Relaxed structures from a DFT study of AlCl adsorbed on Mo(111)

They can include metastable forms and reference structures, such as a clean host or a free molecule. Learned potentials proposed many of the starting structures, and made any amorphous part.

A slab (AlClMo84), relaxed in rev-vdW-DF2 with the first 42 atoms held:
86
Lattice="11.7814 0 0 -5.8907 10.203 0 0 0 25" pbc="T T F"
Mo 9.257 0.486 6
Mo 1.683 1.943 6
Mo 5.891 3.401 6
Mo -1.683 4.859 6
Mo 2.525 6.316 6
Mo 6.732 7.774 6
Mo -0.841 9.231 6
Mo 6.732 0.972 6.909
Mo -0.841 2.429 6.909
Mo 3.366 3.887 6.909
Mo 7.574 5.344 6.909
Mo 0 6.802 6.909
Mo 4.208 8.26 6.909
Mo -3.366 9.717 6.909
Mo 0 0 7.818
Mo 4.208 1.458 7.818
Mo 8.415 2.915 7.818
Mo 0.842 4.373 7.818
Mo 5.049 5.83 7.818
Mo -2.525 7.288 7.818
Mo 1.683 8.745 7.818
Mo 9.257 0.486 8.727
Mo 1.683 1.943 8.727
Mo 5.891 3.401 8.727
Mo -1.683 4.859 8.727
Mo 2.525 6.316 8.727
Mo 6.732 7.774 8.727
Mo -0.841 9.231 8.727
Mo 6.732 0.972 9.636
Mo -0.841 2.429 9.636
Mo 3.366 3.887 9.636
Mo 7.574 5.344 9.636
Mo 0 6.802 9.636
Mo 4.208 8.26 9.636
Mo -3.366 9.717 9.636
Mo 0 0 10.545
Mo 4.208 1.458 10.545
Mo 8.415 2.915 10.545
Mo 0.842 4.373 10.545
Mo 5.049 5.83 10.545
Mo -2.525 7.288 10.545
Mo 1.683 8.745 10.545
Mo 9.256 0.487 11.453
Mo 1.686 1.945 11.469
Mo 5.89 3.407 11.469
Mo -1.68 4.859 11.47
Mo 2.526 6.308 11.467
Mo 6.734 7.774 11.467
Mo -0.848 9.234 11.465
Mo 6.719 0.969 12.388
Mo -0.836 2.431 12.394
Mo 3.362 3.882 12.404
Mo 7.571 5.34 12.402
Mo 0 6.794 12.389
Mo 4.207 8.243 12.388
Mo -3.366 9.716 12.401
Mo 1.667 8.73 13.248
Mo 4.221 1.46 13.297
Mo 8.408 2.92 13.286
Mo 0.827 4.362 13.304
Mo 5.037 5.847 13.295
Mo -2.521 7.286 13.288
Mo 5.891 10.2 13.285
Mo 9.237 0.462 14.137
Mo 1.688 1.935 14.296
Mo 5.884 3.42 14.294
Mo -1.693 4.848 14.299
Mo 2.508 6.331 14.282
Mo 6.738 7.777 14.29
Mo -0.823 9.234 14.277
Mo 6.763 0.956 15.048
Mo 3.359 3.893 15.022
Mo 7.562 5.373 15.025
Mo 0.004 6.807 15.021
Mo 4.179 8.29 15.05
Mo -3.335 9.717 15.021
Mo -0.857 2.406 15.068
Mo 4.216 1.473 15.749
Mo 5.037 5.845 15.747
Mo -2.52 7.289 15.738
Mo 8.378 2.929 15.759
Mo 0.841 4.38 15.759
Mo -5.878 10.18 15.761
Mo 1.618 8.68 15.868
Al 9.271 0.508 16.766
Cl 2.157 9.313 18.229

A slab (AlClMo84), relaxed in rev-vdW-DF2 with the first 42 atoms held:
86
Lattice="11.7814 0 0 -5.8907 10.203 0 0 0 25" pbc="T T F"
Mo 9.257 0.486 6
Mo 1.683 1.943 6
Mo 5.891 3.401 6
Mo -1.683 4.859 6
Mo 2.525 6.316 6
Mo 6.732 7.774 6
Mo -0.841 9.231 6
Mo 6.732 0.972 6.909
Mo -0.841 2.429 6.909
Mo 3.366 3.887 6.909
Mo 7.574 5.344 6.909
Mo 0 6.802 6.909
Mo 4.208 8.26 6.909
Mo -3.366 9.717 6.909
Mo 0 0 7.818
Mo 4.208 1.458 7.818
Mo 8.415 2.915 7.818
Mo 0.842 4.373 7.818
Mo 5.049 5.83 7.818
Mo -2.525 7.288 7.818
Mo 1.683 8.745 7.818
Mo 9.257 0.486 8.727
Mo 1.683 1.943 8.727
Mo 5.891 3.401 8.727
Mo -1.683 4.859 8.727
Mo 2.525 6.316 8.727
Mo 6.732 7.774 8.727
Mo -0.841 9.231 8.727
Mo 6.732 0.972 9.636
Mo -0.841 2.429 9.636
Mo 3.366 3.887 9.636
Mo 7.574 5.344 9.636
Mo 0 6.802 9.636
Mo 4.208 8.26 9.636
Mo -3.366 9.717 9.636
Mo 0 0 10.545
Mo 4.208 1.458 10.545
Mo 8.415 2.915 10.545
Mo 0.842 4.373 10.545
Mo 5.049 5.83 10.545
Mo -2.525 7.288 10.545
Mo 1.683 8.745 10.545
Mo 9.254 0.49 11.463
Mo 1.685 1.946 11.466
Mo 5.889 3.399 11.472
Mo -1.686 4.86 11.468
Mo 2.527 6.317 11.469
Mo 6.732 7.772 11.454
Mo -0.839 9.228 11.473
Mo 6.734 0.968 12.399
Mo -0.849 2.426 12.391
Mo 3.37 3.883 12.398
Mo 7.572 5.34 12.371
Mo -0.003 6.8 12.397
Mo 4.195 8.254 12.382
Mo -3.36 9.72 12.386
Mo -0.006 0.015 13.286
Mo 4.198 1.435 13.306
Mo 8.396 2.937 13.294
Mo 0.84 4.368 13.289
Mo 5.058 5.821 13.309
Mo -2.535 7.272 13.309
Mo 1.693 8.742 13.301
Mo 6.728 7.774 14.105
Mo 9.252 0.486 14.261
Mo 1.683 1.947 14.272
Mo 5.896 3.401 14.263
Mo -1.706 4.849 14.253
Mo 2.524 6.32 14.283
Mo -0.845 9.216 14.283
Mo 6.739 0.975 15.024
Mo -0.872 2.453 15.016
Mo 3.362 3.864 15.018
Mo 0.008 6.787 15.019
Mo 4.228 8.258 15.06
Mo -3.392 9.695 15.064
Mo 7.558 5.359 15.151
Mo 0.838 4.381 15.736
Mo 11.743 0.061 15.771
Mo 4.198 1.456 15.759
Mo 8.419 2.854 15.808
Mo 4.984 5.829 15.796
Mo -2.494 7.32 15.798
Mo 1.674 8.746 15.758
Al 6.692 7.853 16.716
Cl 7.906 4.484 17.546
